Relaxed point defects in Ti6GaC (R-3)

Each is one defect in a periodic cell, named by the atoms that it adds and removes. Nearby atoms may have rearranged, and its site needn't be the most stable one. Unless it was free, the lattice is the bulk crystal's, which may come from another functional.

One interstitial He atom (C6Ga6HeTi36, net moment 0.4 μB), relaxed in r2SCAN with the lattice free:
49
Lattice="0.0164 9.0244 2.3469 -7.827 4.5046 -2.3725 -3.9074 2.2358 9.438" pbc="T T T"
Ti -4.291 3.951 -0.062
Ti -6.151 8.51 -0.075
Ti -6.525 5.676 -0.006
Ti -2.31 1.966 0.087
C -7.826 4.513 1.132
Ti -1.221 3.366 2.344
Ti -6.184 3.994 2.301
Ti -3.524 5.058 2.337
Ti -8.189 6.18 2.311
Ti -0.352 6.227 2.285
Ti -5.532 7.289 2.327
Ga -7.793 9.023 2.312
Ti -5.163 10.123 2.31
Ti -7.436 11.853 2.327
Ga -3.921 2.254 2.362
Ti -2.643 7.878 2.424
C -3.907 6.733 3.519
Ti -9.082 12.369 4.629
Ti -2.615 3.415 4.722
Ga -7.833 4.515 4.663
Ti -5.186 5.594 4.657
Ti -2.248 6.223 4.67
Ti -10.092 6.255 4.659
Ti -7.44 7.334 4.689
Ti -4.254 8.453 4.654
Ti -9.438 9.541 4.699
Ti -1.621 9.554 4.68
Ti -6.537 10.183 4.679
C -3.906 2.251 5.86
C -7.792 9.008 5.857
Ti -4.2 3.997 6.96
Ga -3.881 6.766 7.036
Ti -9.076 7.845 7.015
Ti -6.145 8.486 7.007
Ti -11.345 9.578 7.046
Ti -8.179 10.697 6.994
Ti -5.532 11.796 7.046
Ti -10.434 12.43 7.048
Ti -6.531 5.653 7.056
Ga -11.702 6.778 7.072
Ti -3.512 9.582 7.051
C -7.808 4.481 8.222
C -11.701 11.268 8.211
Ti -5.107 10.02 9.321
Ti -7.537 11.894 9.277
Ti -5.528 7.263 9.416
Ga -7.804 9 9.38
Ti -9.445 14.054 9.407
He -6.14 11.338 10.412

One interstitial B atom (BC8Ga8Ti48, net moment 7 μB), relaxed in r2SCAN with the lattice free:
65
Lattice="7.8599 -4.5371 -4.754 -7.8084 -4.5008 -4.7034 -0.0056 9.0186 -4.7104" pbc="T T T"
Ga 0.016 0.008 -14.104
Ga 0.068 -4.489 -11.813
Ti 0.429 -1.695 -11.765
Ti -1.601 0.497 -11.79
Ti 1.326 1.152 -11.774
Ga -3.777 2.205 -11.733
C 0.039 -0.003 -10.618
Ti -1.232 -1.162 -9.459
Ti 1.693 -0.528 -9.469
Ti -0.337 1.678 -9.458
Ti 5.18 3.425 -9.458
Ti 0.456 -6.2 -9.446
Ti -1.576 -3.971 -9.418
Ti 1.352 -3.357 -9.422
Ga -3.877 -2.254 -9.423
Ti -3.517 0.577 -9.407
Ti 4.321 0.576 -9.438
Ti -5.534 2.804 -9.373
Ti 2.29 2.753 -9.43
Ti -2.589 3.43 -9.399
C 0.064 -4.518 -8.273
C 3.943 2.255 -8.271
C -3.877 2.267 -8.245
Ti -1.216 -5.67 -7.107
Ti 1.723 -5.065 -7.145
Ti 4.359 -3.945 -7.142
Ti -0.304 -2.831 -7.101
Ti 2.332 -1.737 -7.113
Ti -2.59 -1.103 -7.063
Ti 5.266 -1.069 -7.129
Ga 0.04 -0.006 -7.082
Ti -5.165 1.108 -7.092
Ti 2.656 1.096 -7.119
Ti -2.231 1.73 -7.111
Ti 5.583 1.749 -7.102
Ti 0.392 2.846 -7.051
Ti -4.267 3.938 -7.072
Ti 3.537 3.908 -7.091
Ti 1.228 5.741 -7.053
Ti -3.532 -3.96 -7.046
Ti -5.52 -1.706 -7.036
Ti -1.633 5.053 -7.049
C 4.006 -2.265 -6.002
C -3.856 -2.265 -5.9
C 0.014 4.536 -5.887
Ti 3.638 -0.587 -4.85
Ti 2.758 -3.451 -4.826
Ti 5.629 -2.765 -4.795
Ti -4.24 -0.57 -4.753
Ti -1.28 3.367 -4.76
Ga 0.068 -4.493 -4.735
Ti -5.113 -3.397 -4.683
Ti -2.201 -2.768 -4.745
Ti 0.491 -1.637 -4.675
Ti -1.625 0.532 -4.738
Ti 1.295 1.176 -4.688
Ga -3.891 2.27 -4.729
Ti 1.655 3.995 -4.733
Ti -0.373 6.226 -4.728
B 2.359 -1.757 -3.499
C -0.034 0.041 -3.539
Ti -1.276 -1.125 -2.352
Ti -0.378 1.765 -2.408
Ga -3.884 -2.243 -2.349
Ti 1.495 -0.3 -2.199

One interstitial O atom (C8Ga8OTi48, net moment 7.4 μB), relaxed in r2SCAN with the lattice free:
65
Lattice="7.8234 -4.4822 -4.704 -7.848 -4.5031 -4.7246 0.0059 9.0067 -4.7346" pbc="T T T"
Ti -1.72 0.508 -11.763
Ti 1.225 1.139 -11.797
Ti 0.313 -1.736 -11.725
C -0.052 -0.021 -10.618
Ti -1.314 -1.186 -9.458
Ti 1.605 -0.532 -9.468
Ti -0.422 1.666 -9.469
Ga -0.008 4.495 -9.462
Ti 0.368 -6.188 -9.399
Ti -1.657 -4.028 -9.445
Ti 1.268 -3.38 -9.411
Ga 3.882 -2.246 -9.439
Ti -3.6 0.553 -9.418
Ti 4.25 0.571 -9.42
Ti 2.229 2.74 -9.446
Ti -5.623 2.778 -9.415
Ti -2.666 3.401 -9.426
Ti 5.097 3.424 -9.449
Ga 7.698 4.366 -9.288
C -3.967 2.238 -8.27
C 3.867 2.258 -8.261
C -0.018 -4.526 -8.249
Ti -1.283 -5.688 -7.076
Ti 1.645 -5.051 -7.116
Ti -3.444 -3.913 -7.101
Ti 4.282 -3.912 -7.066
Ti -0.371 -2.837 -7.103
Ti -5.453 -1.797 -7.136
Ti 2.252 -1.739 -7.056
Ti -2.615 -1.092 -7.058
Ti 5.145 -1.073 -7.066
Ga -0.018 -0.003 -7.102
Ti -5.238 1.065 -7.113
Ti 2.603 1.081 -7.115
Ti -2.307 1.729 -7.12
Ti 5.511 1.747 -7.092
Ti 0.345 2.827 -7.092
Ti -4.321 3.917 -7.108
Ti 3.476 3.941 -7.101
Ti -1.68 5.002 -7.078
Ti 1.226 5.699 -7.088
Ga -3.925 6.734 -7.105
O -6.636 -2.957 -6.092
C -3.872 -2.261 -5.898
C 3.892 -2.241 -5.888
C -0.023 4.51 -5.93
Ti -4.242 -0.558 -4.761
Ti 1.197 1.192 -4.799
Ti -1.321 3.332 -4.789
Ti -5.147 -3.396 -4.716
Ti 2.626 -3.425 -4.733
Ti -2.238 -2.765 -4.729
Ti 5.527 -2.743 -4.702
Ti 0.381 -1.666 -4.726
Ti 3.493 -0.559 -4.726
Ti -1.656 0.512 -4.719
Ga 3.895 2.239 -4.746
Ti 1.599 3.996 -4.747
Ti -0.433 6.139 -4.726
C 0.012 -0.002 -3.557
Ti -1.271 -1.161 -2.359
Ti -0.453 1.647 -2.429
Ga -0.031 4.486 -2.397
Ga 3.855 -2.215 -2.337
Ti 1.594 -0.34 -2.275

One interstitial F atom (C8FGa8Ti48, net moment 7 μB), relaxed in r2SCAN with the lattice free:
65
Lattice="7.8133 -4.5176 -4.7337 -7.8145 -4.5385 -4.7157 0.0175 9.0435 -4.7127" pbc="T T T"
Ti 0.365 -1.653 -11.822
Ti 1.288 1.204 -11.771
Ti -1.672 0.582 -11.735
C -0.001 0.022 -10.629
Ti 0.403 -6.156 -9.463
Ti -1.277 -1.145 -9.478
Ti 1.645 -0.491 -9.472
Ti -0.378 1.7 -9.464
Ti -1.638 -3.983 -9.437
Ti 1.273 -3.328 -9.45
Ti -3.575 0.57 -9.419
Ti 4.279 0.593 -9.428
Ti 2.268 2.826 -9.42
Ti -2.665 3.426 -9.443
Ti 5.228 3.457 -9.421
Ga -0.088 -8.892 -9.327
Ti -5.528 2.788 -9.348
C 0.015 -4.498 -8.282
C 3.915 2.304 -8.278
C -3.906 2.254 -8.241
Ti 1.194 5.541 -7.207
Ti -1.247 -5.663 -7.107
Ti 1.665 -5.01 -7.122
Ti -3.515 -3.941 -7.083
Ti 4.307 -3.929 -7.088
Ti -0.362 -2.812 -7.139
Ti -5.539 -1.765 -7.081
Ti 2.279 -1.719 -7.095
Ti -2.636 -1.105 -7.066
Ti 5.191 -1.06 -7.087
Ga 0 -0.008 -7.103
Ti -5.212 1.084 -7.121
Ti 2.645 1.12 -7.128
Ti -2.275 1.718 -7.104
Ti 5.553 1.767 -7.116
Ti 0.342 2.785 -7.053
Ti -4.292 3.94 -7.081
Ti 3.538 3.99 -7.122
Ti -1.673 4.947 -7.102
F 0.82 7.162 -6.091
C -3.9 -2.268 -5.901
C 3.925 -2.237 -5.937
C -0.019 4.489 -5.907
Ga -0.018 -4.519 -4.771
Ti 2.66 -3.395 -4.766
Ti -2.247 -2.787 -4.751
Ti 0.413 -1.667 -4.793
Ti 3.551 -0.53 -4.792
Ti 1.637 3.937 -4.766
Ti -5.183 -3.44 -4.74
Ti 5.542 -2.699 -4.728
Ti -4.275 -0.582 -4.742
Ti -1.637 0.497 -4.71
Ti 1.281 1.165 -4.719
Ga -3.906 2.255 -4.73
Ga 3.913 2.288 -4.743
Ti -1.28 3.315 -4.744
Ti -0.434 6.104 -4.676
C 0.001 -0.039 -3.561
Ti 1.694 -0.392 -2.457
Ga -3.9 -2.257 -2.36
Ga 3.914 -2.226 -2.402
Ti -1.278 -1.186 -2.394
Ti -0.369 1.664 -2.372
Ga 0.002 4.529 -2.365

One interstitial Cl atom (C8ClGa8Ti48, net moment 3.7 μB), relaxed in r2SCAN with the lattice free:
65
Lattice="7.8362 -4.5391 -4.7149 -7.8539 -4.5321 -4.7505 -0.0148 9.0903 -4.7509" pbc="T T T"
Ga -0.015 -4.487 -11.814
Ti 0.328 -1.667 -11.812
Ti -1.715 0.524 -11.829
Ti 1.181 1.224 -11.825
C -0.051 0.014 -10.67
Ga 0.112 3.981 -9.839
Ti 1.265 -3.344 -9.46
Ga -3.917 -2.227 -9.465
Ti -1.321 -1.184 -9.52
Ti 1.6 -0.519 -9.49
Ti -3.578 0.661 -9.467
Ti 2.32 2.685 -9.496
Ti 5.169 3.4 -9.452
Ti -2.678 3.484 -9.482
Ga -0.012 -9.044 -9.441
Ti 0.337 -6.213 -9.446
Ti -1.665 -3.982 -9.435
Ga 3.916 -2.246 -9.448
Ti 4.259 0.525 -9.369
Ti -0.554 1.531 -9.377
Ti -5.598 2.897 -9.445
C -0.001 -4.532 -8.308
C -3.945 2.361 -8.286
C 3.904 2.249 -8.243
Ti -1.371 -5.698 -7.215
Ti 1.71 -5.063 -7.22
Ga -3.942 -6.783 -7.103
Ti 4.328 -3.995 -7.062
Ti -3.543 -3.894 -7.095
Ti -0.338 -2.837 -7.146
Ti 2.315 -1.797 -7.116
Ti -5.577 -1.632 -7.069
Ti -2.614 -1.019 -7.093
Ga -0.009 0.05 -7.14
Ti 2.627 1.061 -7.086
Ti -5.215 1.189 -7.144
Ti 5.556 1.724 -7.106
Ti -2.317 1.856 -7.074
Ti 0.396 2.875 -7.096
Ti 3.509 3.94 -7.094
Ti -4.348 4.039 -7.117
Ga -3.912 6.829 -7.118
Ti 5.209 -1.121 -7.02
Ti -1.713 5.044 -6.902
Ti 1.346 5.748 -6.939
C -3.934 -2.191 -5.966
C 3.927 -2.304 -5.891
C 0.013 4.546 -5.86
Ti 0.606 -1.297 -4.91
Ti 2.635 -3.504 -4.793
Ti -5.204 -3.346 -4.754
Ti -2.369 -2.663 -4.797
Ti -4.249 -0.479 -4.81
Ti 5.569 -2.846 -4.749
Ti 3.566 -0.591 -4.73
Ti -1.606 0.61 -4.732
Ti 1.348 1.299 -4.663
Ti -1.271 3.403 -4.696
Ti 1.672 4.067 -4.713
Ti -0.375 6.254 -4.698
Cl -0.392 -2.895 -3.65
C 0.045 0.129 -3.534
Ti -0.336 1.767 -2.367
Ti -1.154 -1.073 -2.326
Ti 1.703 -0.377 -2.332
